Relaxed structures from a DFT study of Ta((CH3)3CN)(HN(CH3)2)(N(CH3)2)2(NH2) adsorbed on N-terminated ε-TaN(10-11)

They can include metastable forms and reference structures, such as a clean host or a free molecule. Learned potentials proposed many of the starting structures, and made any amorphous part.

A slab (C10H30N89Ta85), relaxed in rev-vdW-DF2 with the first 98 atoms held:
214
Lattice="14.9646 0 0 -5.2147 13.088 0 0 0 27.5" pbc="T T F"
N 11.251 1.442 6
N 1.955 3.312 6
N 7.623 5.182 6
N -1.673 7.051 6
N 3.996 8.921 6
N 9.664 10.791 6
N 0.368 12.661 6
Ta 7.607 0.112 6.553
Ta 13.276 1.981 6.553
Ta 3.98 3.851 6.553
Ta 9.648 5.721 6.553
Ta 0.352 7.59 6.553
Ta 6.02 9.46 6.553
Ta -3.276 11.33 6.553
N 3.023 0.073 6.961
Ta 1.599 1.541 6.961
N 8.692 1.943 6.961
Ta 7.267 3.411 6.961
N -0.604 3.812 6.961
Ta -2.029 5.281 6.961
N 5.064 5.682 6.961
Ta 3.64 7.15 6.961
N 10.732 7.552 6.961
Ta 9.308 9.02 6.961
N 1.436 9.422 6.961
Ta 0.012 10.89 6.961
N 7.105 11.291 6.961
Ta 5.68 12.76 6.961
Ta 4.886 1.101 7.369
Ta 10.555 2.971 7.369
Ta 1.259 4.841 7.369
Ta 6.927 6.711 7.369
Ta -2.369 8.58 7.369
Ta 3.3 10.45 7.369
Ta 8.968 12.32 7.369
N -0.182 1.239 7.922
N 5.487 3.109 7.922
N 11.155 4.979 7.922
N 1.859 6.848 7.922
N 7.527 8.718 7.922
N -1.769 10.588 7.922
N 3.9 12.457 7.922
N 6.716 0.673 8.447
N 12.385 2.542 8.447
N 3.089 4.412 8.447
N 8.757 6.282 8.447
N -0.539 8.151 8.447
N 5.129 10.021 8.447
N -4.167 11.891 8.447
Ta 8.741 1.212 9
Ta -0.555 3.081 9
Ta 5.113 4.951 9
Ta 10.782 6.821 9
Ta 1.486 8.69 9
Ta 7.154 10.56 9
Ta -2.142 12.43 9
Ta 12.029 0.772 9.408
N 4.157 1.173 9.408
Ta 2.733 2.641 9.408
N 9.826 3.043 9.408
Ta 8.401 4.511 9.408
N 0.529 4.912 9.408
Ta -0.895 6.381 9.408
N 6.198 6.782 9.408
Ta 4.773 8.251 9.408
N -3.098 8.652 9.408
Ta 10.442 10.12 9.408
N 2.57 10.521 9.408
Ta 1.146 11.99 9.408
N 8.239 12.391 9.408
Ta 0.352 0.332 9.816
Ta 6.02 2.201 9.816
Ta 11.689 4.071 9.816
Ta 2.393 5.941 9.816
Ta 8.061 7.811 9.816
Ta -1.235 9.68 9.816
Ta 4.433 11.55 9.816
N 10.248 0.469 10.369
N 0.952 2.339 10.369
N 6.62 4.209 10.369
N 12.289 6.078 10.369
N 2.993 7.948 10.369
N 8.661 9.818 10.369
N -0.635 11.688 10.369
N 7.85 1.772 10.894
N -1.446 3.642 10.894
N 4.223 5.512 10.894
N 9.891 7.382 10.894
N 0.595 9.251 10.894
N 6.263 11.121 10.894
N -3.033 12.991 10.894
Ta 4.206 0.442 11.447
Ta 9.875 2.312 11.447
Ta 0.579 4.181 11.447
Ta 6.247 6.051 11.447
Ta -3.049 7.921 11.447
Ta 2.619 9.79 11.447
Ta 8.288 11.66 11.447
Ta 13.181 1.865 11.846
Ta 9.551 5.604 11.85
Ta -3.373 11.214 11.849
Ta 7.506 0.009 11.882
N 14.591 0.393 11.859
N 5.297 2.259 11.857
Ta 3.882 3.732 11.85
N 10.963 4.133 11.853
N 1.67 6.001 11.855
Ta 0.255 7.473 11.854
N 7.339 7.872 11.859
Ta 5.926 9.346 11.852
N -1.955 9.747 11.858
N 3.693 11.62 11.858
Ta 1.482 1.434 12.263
Ta 7.15 3.301 12.267
Ta 12.822 5.168 12.267
Ta 3.531 7.037 12.262
Ta 9.195 8.908 12.267
Ta -0.093 10.788 12.279
Ta 5.562 12.645 12.268
N 11.398 1.576 12.784
N 2.095 3.446 12.791
N 7.764 5.314 12.791
N -1.537 7.182 12.794
N 4.141 9.056 12.794
N 9.806 10.923 12.794
N 0.508 12.786 12.825
N 3.29 0.969 13.319
N 8.973 2.837 13.324
N -0.327 4.697 13.335
N 5.348 6.564 13.32
N 11.01 8.435 13.335
N 7.387 12.184 13.333
N 1.723 10.303 13.433
Ta 5.347 1.597 13.922
Ta 11.037 3.467 13.927
Ta 1.752 5.342 13.933
Ta 7.421 7.211 13.933
Ta -1.894 9.078 13.925
Ta 3.815 10.908 13.903
Ta 9.454 12.819 13.934
Ta -2.333 12.267 14.243
Ta 8.648 1.116 14.336
N 0.759 1.554 14.324
Ta -0.738 2.905 14.274
N 6.43 3.419 14.327
Ta 4.934 4.777 14.27
N 12.099 5.294 14.324
Ta 10.599 6.638 14.273
N 2.82 7.144 14.32
Ta 1.295 8.466 14.256
N 8.476 9.026 14.324
Ta 6.997 10.388 14.276
N -0.859 10.881 14.297
N 4.855 12.759 14.307
Ta 11.936 0.744 14.598
Ta 2.655 2.614 14.594
Ta 8.324 4.484 14.589
Ta -0.97 6.343 14.592
Ta 4.729 8.193 14.595
Ta 10.367 10.091 14.595
Ta 0.959 11.889 14.706
N 6.762 0.77 15.224
N 12.471 2.578 15.158
N 3.179 4.441 15.156
N 8.849 6.306 15.166
N -0.465 8.174 15.159
N 5.26 10.015 15.177
N -4.076 11.917 15.159
N 2.84 11.463 15.906
H 3.754 11.912 16.055
H 2.879 10.58 16.42
H 11.231 1 16.798
H 4.048 0.217 16.871
H -1.763 11.611 16.902
H 5.237 12.457 16.893
N 9.117 1.062 16.985
H 10.147 2.933 16.991
N 0.359 11.827 16.962
H 3.932 2.458 17.116
H 8.363 3.044 17.135
H 6.005 4.034 17.057
H -0.39 9.843 17.105
Ta 7.116 0.311 17.156
C 10.389 0.407 17.252
H 1.359 9.946 17.288
C -0.997 12.31 17.294
C 9.25 2.466 17.435
C 0.421 10.464 17.52
N 6.237 1.579 18.085
C 3.978 2.528 18.22
C 6 4.005 18.158
H 10.644 0.413 18.331
H -1.133 12.359 18.393
H 9.322 2.524 18.54
H 3.406 3.415 18.53
H 7.026 4.171 18.521
H 5.372 4.835 18.515
H 3.068 10.222 18.469
H 0.294 10.48 18.625
H 3.51 1.634 18.655
C 5.452 2.653 18.652
H 4.459 11.3 18.735
C 3.475 11.004 19.117
N 2.575 12.181 19.148
H 1.645 11.843 19.429
H 9.211 0.459 19.911
H 3.606 10.584 20.129
C 8.242 0.035 20.2
C 5.522 2.613 20.189
H 7.517 0.848 20.29
H 6.552 2.785 20.538
H 5.174 1.639 20.568
H 4.883 3.398 20.623
H 3.146 12.608 21.169

A slab (C10H30N89Ta85), relaxed in rev-vdW-DF2 with the first 98 atoms held:
214
Lattice="14.9646 0 0 -5.2147 13.088 0 0 0 27.5" pbc="T T F"
N 11.251 1.442 6
N 1.955 3.312 6
N 7.623 5.182 6
N -1.673 7.051 6
N 3.996 8.921 6
N 9.664 10.791 6
N 0.368 12.661 6
Ta 7.607 0.112 6.553
Ta 13.276 1.981 6.553
Ta 3.98 3.851 6.553
Ta 9.648 5.721 6.553
Ta 0.352 7.59 6.553
Ta 6.02 9.46 6.553
Ta -3.276 11.33 6.553
N 3.023 0.073 6.961
Ta 1.599 1.541 6.961
N 8.692 1.943 6.961
Ta 7.267 3.411 6.961
N -0.604 3.812 6.961
Ta -2.029 5.281 6.961
N 5.064 5.682 6.961
Ta 3.64 7.15 6.961
N 10.732 7.552 6.961
Ta 9.308 9.02 6.961
N 1.436 9.422 6.961
Ta 0.012 10.89 6.961
N 7.105 11.291 6.961
Ta 5.68 12.76 6.961
Ta 4.886 1.101 7.369
Ta 10.555 2.971 7.369
Ta 1.259 4.841 7.369
Ta 6.927 6.711 7.369
Ta -2.369 8.58 7.369
Ta 3.3 10.45 7.369
Ta 8.968 12.32 7.369
N -0.182 1.239 7.922
N 5.487 3.109 7.922
N 11.155 4.979 7.922
N 1.859 6.848 7.922
N 7.527 8.718 7.922
N -1.769 10.588 7.922
N 3.9 12.457 7.922
N 6.716 0.673 8.447
N 12.385 2.542 8.447
N 3.089 4.412 8.447
N 8.757 6.282 8.447
N -0.539 8.151 8.447
N 5.129 10.021 8.447
N -4.167 11.891 8.447
Ta 8.741 1.212 9
Ta -0.555 3.081 9
Ta 5.113 4.951 9
Ta 10.782 6.821 9
Ta 1.486 8.69 9
Ta 7.154 10.56 9
Ta -2.142 12.43 9
Ta 12.029 0.772 9.408
N 4.157 1.173 9.408
Ta 2.733 2.641 9.408
N 9.826 3.043 9.408
Ta 8.401 4.511 9.408
N 0.529 4.912 9.408
Ta -0.895 6.381 9.408
N 6.198 6.782 9.408
Ta 4.773 8.251 9.408
N -3.098 8.652 9.408
Ta 10.442 10.12 9.408
N 2.57 10.521 9.408
Ta 1.146 11.99 9.408
N 8.239 12.391 9.408
Ta 0.352 0.332 9.816
Ta 6.02 2.201 9.816
Ta 11.689 4.071 9.816
Ta 2.393 5.941 9.816
Ta 8.061 7.811 9.816
Ta -1.235 9.68 9.816
Ta 4.433 11.55 9.816
N 10.248 0.469 10.369
N 0.952 2.339 10.369
N 6.62 4.209 10.369
N 12.289 6.078 10.369
N 2.993 7.948 10.369
N 8.661 9.818 10.369
N -0.635 11.688 10.369
N 7.85 1.772 10.894
N -1.446 3.642 10.894
N 4.223 5.512 10.894
N 9.891 7.382 10.894
N 0.595 9.251 10.894
N 6.263 11.121 10.894
N -3.033 12.991 10.894
Ta 4.206 0.442 11.447
Ta 9.875 2.312 11.447
Ta 0.579 4.181 11.447
Ta 6.247 6.051 11.447
Ta -3.049 7.921 11.447
Ta 2.619 9.79 11.447
Ta 8.288 11.66 11.447
Ta 0.248 7.476 11.834
Ta -3.374 11.215 11.849
N 3.698 11.627 11.828
Ta 2.281 13.085 11.847
N 14.586 0.395 11.859
Ta 13.175 1.865 11.853
N 5.298 2.264 11.858
Ta 3.882 3.734 11.853
N 10.965 4.133 11.859
Ta 9.553 5.606 11.852
N 1.665 6.009 11.857
N 7.33 7.88 11.856
Ta 5.911 9.351 11.862
N -1.953 9.753 11.857
Ta 1.484 1.425 12.269
Ta 7.156 3.306 12.261
Ta 12.823 5.167 12.265
Ta 3.534 7.047 12.271
Ta 9.195 8.912 12.265
Ta -0.088 10.799 12.291
Ta 5.572 12.647 12.255
N 11.393 1.576 12.796
N 2.094 3.437 12.794
N 7.765 5.321 12.793
N -1.532 7.181 12.787
N 4.124 9.052 12.792
N 9.804 10.923 12.79
N 0.503 12.787 12.821
N 3.307 0.95 13.341
N 8.974 2.845 13.322
N -0.324 4.696 13.333
N 11.016 8.444 13.339
N 7.384 12.168 13.345
N 5.354 6.576 13.358
N 1.712 10.274 13.369
Ta 5.402 1.588 13.918
Ta 11.049 3.473 13.936
Ta 1.748 5.337 13.925
Ta 7.427 7.224 13.928
Ta -1.859 9.087 13.935
Ta 3.776 10.925 13.887
Ta 9.447 12.813 13.935
Ta 8.593 1.04 14.227
N 0.757 1.548 14.324
Ta -0.743 2.897 14.271
N 6.436 3.421 14.314
Ta 4.931 4.764 14.261
N 12.098 5.292 14.323
Ta 10.604 6.648 14.271
N 2.831 7.119 14.307
N 8.45 9.057 14.323
Ta 6.927 10.389 14.282
N -0.81 10.918 14.331
Ta -2.33 12.238 14.268
N 4.847 12.757 14.255
Ta 1.373 8.509 14.4
Ta 11.925 0.719 14.63
Ta 2.661 2.597 14.593
Ta 8.327 4.484 14.591
Ta -0.983 6.35 14.592
Ta 10.354 10.09 14.593
Ta 4.695 8.175 14.68
Ta 1.175 11.899 14.742
N 6.86 0.718 15.103
N 12.471 2.559 15.155
N 3.179 4.42 15.154
N 8.846 6.314 15.156
N -0.525 8.157 15.169
N 5.122 10.117 15.229
N -4.081 11.912 15.165
N 1.737 8.667 16.537
H 6.432 12.716 16.552
H 1.998 7.717 16.819
H -0.37 10.148 16.839
Ta 3.406 10.147 16.768
H 10.228 0.769 16.866
H 3.158 6.471 16.898
N 4.543 8.127 16.883
N 1.335 11.477 16.896
H 0.837 8.826 16.99
H 6.357 9.223 17.144
C 11.074 0.229 17.315
H 6.529 7.452 17.315
H 7.782 0.052 17.391
H 4.786 6.091 17.408
C 0.042 10.979 17.427
H -0.709 11.79 17.387
C 4.009 6.877 17.459
C 5.874 8.317 17.522
H 6.037 0.323 17.655
N 4.44 11.335 17.706
C 1.64 12.671 17.722
H 11.76 0.946 17.788
H 7.141 11.032 18.022
C 5.354 12.252 18.334
H 3.735 7.002 18.522
H 0.125 10.683 18.489
H 5.759 8.416 18.616
H 1.75 12.382 18.787
C 6.612 11.52 18.853
H 0.634 8.762 18.991
H 9.079 0.555 19.143
N 2.592 9.581 19.216
H 2.216 10.532 19.303
H 7.302 12.239 19.32
H 1.898 7.6 19.442
C 4.7 13.027 19.5
C 1.534 8.625 19.596
H 6.362 10.754 19.599
H 4.496 10.153 19.897
H 10.647 0.603 19.985
H 4.091 8.438 20.155
C 3.699 9.463 20.18
H 4.315 12.331 20.26
H 1.257 8.734 20.66
H 3.367 9.675 21.214

A slab (C10H30N89Ta85), relaxed in rev-vdW-DF2 with the first 98 atoms held:
214
Lattice="14.9646 0 0 -5.2147 13.088 0 0 0 27.5" pbc="T T F"
N 11.251 1.442 6
N 1.955 3.312 6
N 7.623 5.182 6
N -1.673 7.051 6
N 3.996 8.921 6
N 9.664 10.791 6
N 0.368 12.661 6
Ta 7.607 0.112 6.553
Ta 13.276 1.981 6.553
Ta 3.98 3.851 6.553
Ta 9.648 5.721 6.553
Ta 0.352 7.59 6.553
Ta 6.02 9.46 6.553
Ta -3.276 11.33 6.553
N 3.023 0.073 6.961
Ta 1.599 1.541 6.961
N 8.692 1.943 6.961
Ta 7.267 3.411 6.961
N -0.604 3.812 6.961
Ta -2.029 5.281 6.961
N 5.064 5.682 6.961
Ta 3.64 7.15 6.961
N 10.732 7.552 6.961
Ta 9.308 9.02 6.961
N 1.436 9.422 6.961
Ta 0.012 10.89 6.961
N 7.105 11.291 6.961
Ta 5.68 12.76 6.961
Ta 4.886 1.101 7.369
Ta 10.555 2.971 7.369
Ta 1.259 4.841 7.369
Ta 6.927 6.711 7.369
Ta -2.369 8.58 7.369
Ta 3.3 10.45 7.369
Ta 8.968 12.32 7.369
N -0.182 1.239 7.922
N 5.487 3.109 7.922
N 11.155 4.979 7.922
N 1.859 6.848 7.922
N 7.527 8.718 7.922
N -1.769 10.588 7.922
N 3.9 12.457 7.922
N 6.716 0.673 8.447
N 12.385 2.542 8.447
N 3.089 4.412 8.447
N 8.757 6.282 8.447
N -0.539 8.151 8.447
N 5.129 10.021 8.447
N -4.167 11.891 8.447
Ta 8.741 1.212 9
Ta -0.555 3.081 9
Ta 5.113 4.951 9
Ta 10.782 6.821 9
Ta 1.486 8.69 9
Ta 7.154 10.56 9
Ta -2.142 12.43 9
Ta 12.029 0.772 9.408
N 4.157 1.173 9.408
Ta 2.733 2.641 9.408
N 9.826 3.043 9.408
Ta 8.401 4.511 9.408
N 0.529 4.912 9.408
Ta -0.895 6.381 9.408
N 6.198 6.782 9.408
Ta 4.773 8.251 9.408
N -3.098 8.652 9.408
Ta 10.442 10.12 9.408
N 2.57 10.521 9.408
Ta 1.146 11.99 9.408
N 8.239 12.391 9.408
Ta 0.352 0.332 9.816
Ta 6.02 2.201 9.816
Ta 11.689 4.071 9.816
Ta 2.393 5.941 9.816
Ta 8.061 7.811 9.816
Ta -1.235 9.68 9.816
Ta 4.433 11.55 9.816
N 10.248 0.469 10.369
N 0.952 2.339 10.369
N 6.62 4.209 10.369
N 12.289 6.078 10.369
N 2.993 7.948 10.369
N 8.661 9.818 10.369
N -0.635 11.688 10.369
N 7.85 1.772 10.894
N -1.446 3.642 10.894
N 4.223 5.512 10.894
N 9.891 7.382 10.894
N 0.595 9.251 10.894
N 6.263 11.121 10.894
N -3.033 12.991 10.894
Ta 4.206 0.442 11.447
Ta 9.875 2.312 11.447
Ta 0.579 4.181 11.447
Ta 6.247 6.051 11.447
Ta -3.049 7.921 11.447
Ta 2.619 9.79 11.447
Ta 8.288 11.66 11.447
Ta 13.178 1.865 11.85
Ta 0.255 7.475 11.849
Ta -3.371 11.214 11.846
N 14.59 0.394 11.853
N 5.297 2.262 11.854
Ta 3.883 3.734 11.854
N 10.967 4.133 11.858
Ta 9.553 5.606 11.852
N 1.673 6.008 11.859
N 7.321 7.881 11.858
Ta 5.919 9.358 11.883
N -1.961 9.742 11.859
N 3.71 11.608 11.858
Ta 2.296 13.08 11.85
Ta 1.485 1.428 12.267
Ta 7.159 3.297 12.262
Ta 12.823 5.168 12.267
Ta 3.536 7.049 12.281
Ta 9.19 8.905 12.267
Ta -0.105 10.781 12.262
Ta 5.563 12.65 12.267
N 11.392 1.574 12.791
N 2.091 3.442 12.794
N 7.768 5.316 12.794
N -1.53 7.183 12.793
N 4.137 9.049 12.827
N 9.81 10.924 12.784
N 0.508 12.794 12.789
N 3.3 0.958 13.335
N 8.975 2.824 13.321
N -0.327 4.696 13.335
N 11.014 8.443 13.332
N 1.704 10.318 13.318
N 7.386 12.187 13.322
N 5.349 6.565 13.435
Ta 5.379 1.602 13.932
Ta 11.049 3.47 13.933
Ta 1.734 5.34 13.926
Ta 7.44 7.167 13.9
Ta -1.883 9.079 13.934
Ta 3.766 10.945 13.926
Ta 9.449 12.814 13.928
Ta 1.294 8.53 14.246
Ta 8.562 1.038 14.274
N 0.762 1.553 14.324
Ta -0.738 2.898 14.272
N 6.447 3.404 14.32
Ta 4.922 4.726 14.255
N 12.105 5.286 14.324
Ta 10.625 6.647 14.274
N 2.77 7.147 14.302
N 8.482 9.016 14.301
Ta 7.062 10.463 14.331
N -0.829 10.901 14.323
Ta -2.326 12.253 14.273
N 4.842 12.769 14.329
Ta 11.95 0.744 14.591
Ta 2.657 2.604 14.591
Ta 8.356 4.452 14.595
Ta -0.97 6.351 14.595
Ta 10.349 10.089 14.598
Ta 1.064 11.961 14.589
Ta 4.588 8.161 14.709
N 6.803 0.696 15.154
N 12.477 2.566 15.166
N 3.163 4.435 15.158
N 8.887 6.275 15.177
N -0.45 8.178 15.16
N 5.188 10.127 15.241
N -4.08 11.924 15.157
N 6.464 7.711 15.914
H 7.394 8.129 16.05
H 6.487 6.818 16.413
H 8.904 8.618 16.84
H 9.718 10.235 16.793
H 1.849 8.079 16.883
N 3.984 8.137 16.959
H 2.564 9.725 16.959
N 7.608 10.336 17.028
H 8.68 12.181 17.025
H 3.133 6.192 17.075
H 9.027 0.096 17.184
H 4.885 6.201 17.237
Ta 5.601 9.639 17.166
C 8.868 9.643 17.237
C 2.664 8.695 17.317
H 6.912 12.331 17.262
C 3.978 6.763 17.492
C 7.796 11.725 17.504
H 2.494 12.032 17.451
C 3.203 12.701 17.963
N 4.81 10.898 18.179
H 9.149 9.606 18.309
H 6.601 6.383 18.44
H 2.526 8.675 18.416
H 7.845 0.392 18.49
H 3.863 6.764 18.599
H 7.93 11.748 18.604
H 8.049 7.398 18.654
H 10.902 0.325 18.832
C 4.1 11.909 18.923
C 7.068 7.145 19.073
N 6.22 8.359 19.137
H 5.279 8.06 19.422
H 2.481 10.588 19.562
C 5.094 12.882 19.589
H 7.709 9.652 19.903
C 3.23 11.252 20.013
H 7.216 6.716 20.078
H 9.764 0.546 20.181
C 6.728 9.26 20.2
H 6.039 10.1 20.317
H 5.784 12.35 20.261
H 2.702 12.02 20.599
H 3.848 10.66 20.707
H 6.841 8.72 21.155

A slab (C10H30N89Ta85), relaxed in rev-vdW-DF2 with the first 98 atoms held:
214
Lattice="14.9646 0 0 -5.2147 13.088 0 0 0 27.5" pbc="T T F"
N 11.251 1.442 6
N 1.955 3.312 6
N 7.623 5.182 6
N -1.673 7.051 6
N 3.996 8.921 6
N 9.664 10.791 6
N 0.368 12.661 6
Ta 7.607 0.112 6.553
Ta 13.276 1.981 6.553
Ta 3.98 3.851 6.553
Ta 9.648 5.721 6.553
Ta 0.352 7.59 6.553
Ta 6.02 9.46 6.553
Ta -3.276 11.33 6.553
N 3.023 0.073 6.961
Ta 1.599 1.541 6.961
N 8.692 1.943 6.961
Ta 7.267 3.411 6.961
N -0.604 3.812 6.961
Ta -2.029 5.281 6.961
N 5.064 5.682 6.961
Ta 3.64 7.15 6.961
N 10.732 7.552 6.961
Ta 9.308 9.02 6.961
N 1.436 9.422 6.961
Ta 0.012 10.89 6.961
N 7.105 11.291 6.961
Ta 5.68 12.76 6.961
Ta 4.886 1.101 7.369
Ta 10.555 2.971 7.369
Ta 1.259 4.841 7.369
Ta 6.927 6.711 7.369
Ta -2.369 8.58 7.369
Ta 3.3 10.45 7.369
Ta 8.968 12.32 7.369
N -0.182 1.239 7.922
N 5.487 3.109 7.922
N 11.155 4.979 7.922
N 1.859 6.848 7.922
N 7.527 8.718 7.922
N -1.769 10.588 7.922
N 3.9 12.457 7.922
N 6.716 0.673 8.447
N 12.385 2.542 8.447
N 3.089 4.412 8.447
N 8.757 6.282 8.447
N -0.539 8.151 8.447
N 5.129 10.021 8.447
N -4.167 11.891 8.447
Ta 8.741 1.212 9
Ta -0.555 3.081 9
Ta 5.113 4.951 9
Ta 10.782 6.821 9
Ta 1.486 8.69 9
Ta 7.154 10.56 9
Ta -2.142 12.43 9
Ta 12.029 0.772 9.408
N 4.157 1.173 9.408
Ta 2.733 2.641 9.408
N 9.826 3.043 9.408
Ta 8.401 4.511 9.408
N 0.529 4.912 9.408
Ta -0.895 6.381 9.408
N 6.198 6.782 9.408
Ta 4.773 8.251 9.408
N -3.098 8.652 9.408
Ta 10.442 10.12 9.408
N 2.57 10.521 9.408
Ta 1.146 11.99 9.408
N 8.239 12.391 9.408
Ta 0.352 0.332 9.816
Ta 6.02 2.201 9.816
Ta 11.689 4.071 9.816
Ta 2.393 5.941 9.816
Ta 8.061 7.811 9.816
Ta -1.235 9.68 9.816
Ta 4.433 11.55 9.816
N 10.248 0.469 10.369
N 0.952 2.339 10.369
N 6.62 4.209 10.369
N 12.289 6.078 10.369
N 2.993 7.948 10.369
N 8.661 9.818 10.369
N -0.635 11.688 10.369
N 7.85 1.772 10.894
N -1.446 3.642 10.894
N 4.223 5.512 10.894
N 9.891 7.382 10.894
N 0.595 9.251 10.894
N 6.263 11.121 10.894
N -3.033 12.991 10.894
Ta 4.206 0.442 11.447
Ta 9.875 2.312 11.447
Ta 0.579 4.181 11.447
Ta 6.247 6.051 11.447
Ta -3.049 7.921 11.447
Ta 2.619 9.79 11.447
Ta 8.288 11.66 11.447
Ta -3.373 11.211 11.848
Ta 7.506 0 11.86
N 14.596 0.397 11.857
Ta 13.181 1.865 11.851
N 5.286 2.259 11.874
Ta 3.884 3.737 11.851
N 10.957 4.133 11.86
Ta 9.545 5.603 11.854
N 1.666 6.004 11.853
Ta 0.254 7.474 11.852
N 7.338 7.874 11.858
Ta 5.924 9.344 11.852
N -1.954 9.744 11.854
N 3.708 11.612 11.85
Ta 1.487 1.432 12.269
Ta 7.14 3.293 12.277
Ta 12.818 5.166 12.267
Ta 3.522 7.044 12.262
Ta 9.195 8.909 12.267
Ta -0.088 10.79 12.268
Ta 5.577 12.643 12.261
N 11.394 1.573 12.79
N 2.091 3.447 12.78
N 7.756 5.315 12.799
N -1.535 7.178 12.793
N 4.138 9.052 12.789
N 9.805 10.923 12.794
N 0.508 12.808 12.822
N 8.97 2.833 13.342
N -0.33 4.703 13.331
N 5.341 6.59 13.315
N 11.01 8.434 13.338
N 7.391 12.173 13.334
N 3.299 0.951 13.402
N 1.721 10.31 13.359
Ta 11.034 3.463 13.937
Ta 1.75 5.328 13.929
Ta 7.42 7.212 13.935
Ta -1.878 9.075 13.921
Ta 3.804 10.939 13.919
Ta 9.458 12.818 13.929
Ta 5.379 1.555 13.952
Ta 8.62 1.013 14.225
Ta 4.937 4.815 14.243
Ta -2.322 12.211 14.249
N 0.749 1.552 14.324
Ta -0.738 2.918 14.276
N 6.393 3.414 14.314
N 12.095 5.287 14.325
Ta 10.597 6.636 14.271
N 2.813 7.158 14.323
Ta 1.308 8.494 14.255
N 8.468 9.034 14.326
Ta 6.973 10.384 14.279
N -0.826 10.869 14.275
N 4.878 12.74 14.318
Ta 11.961 0.742 14.591
Ta 2.579 2.612 14.602
Ta 8.3 4.474 14.623
Ta -0.972 6.344 14.593
Ta 4.702 8.217 14.592
Ta 10.366 10.087 14.595
Ta 1.083 11.89 14.689
N 3.205 4.465 15.138
N 6.907 0.738 15.235
N 12.473 2.57 15.168
N 8.847 6.307 15.156
N -0.447 8.17 15.155
N 5.214 10.045 15.176
N -4.072 11.915 15.162
N 4.271 1.943 15.943
H 8.432 2.751 16.412
H 3.684 1.293 16.489
H 4.387 2.814 16.48
H 7.684 4.41 16.787
H -0.623 9.979 16.852
H -1.337 11.612 16.882
N 0.795 11.579 16.853
H 3.899 12.731 16.965
H 1.636 9.644 17.141
Ta 5.999 0.827 17.219
C 7.887 3.36 17.168
H 2.827 10.947 17.17
C -0.509 10.998 17.256
C 1.803 10.688 17.466
N 6.654 2.753 17.59
H 9.458 1.243 17.681
C 9.14 0.217 17.902
H 2.069 0.95 17.886
H 5.798 4.662 17.919
H 8.61 3.541 17.992
H -2.801 12.32 18.198
H -0.576 10.96 18.355
N 7.794 0.238 18.535
N 4.739 0.721 18.529
C 5.966 3.706 18.457
H 1.704 10.681 18.579
H 4.665 12.847 18.581
C 2.321 0.217 18.671
H 5.001 3.312 18.778
H 2.353 12.352 18.767
H 1.466 0.184 19.364
C 3.603 0.625 19.426
H 3.059 2.748 19.366
H 6.562 3.949 19.363
H 8.091 2.023 19.631
C 7.842 0.974 19.822
C 3.342 1.984 20.106
H -1.152 11.679 20.108
H 6.856 0.927 20.296
H 8.608 0.536 20.484
C -1.311 12.68 20.53
H 4.233 2.33 20.65
H 2.514 1.892 20.825
H -0.408 12.968 21.089
H -2.15 12.623 21.241
